Relaxed crystal structures

Zr6CN2 (C2/m), relaxed in r2SCAN:
{"group": "C2/m", "cell": {"a": 5.809, "b": 9.723, "c": 5.785, "beta": 112.65}, "sites": [["Zr", "4i", 0.2277, 0, 0.2567], ["Zr", "8j", 0.263, 0.3321, 0.2359], ["C", "2c", 0, 0, 0.5], ["N", "4g", 0, 0.1668, 0]]}
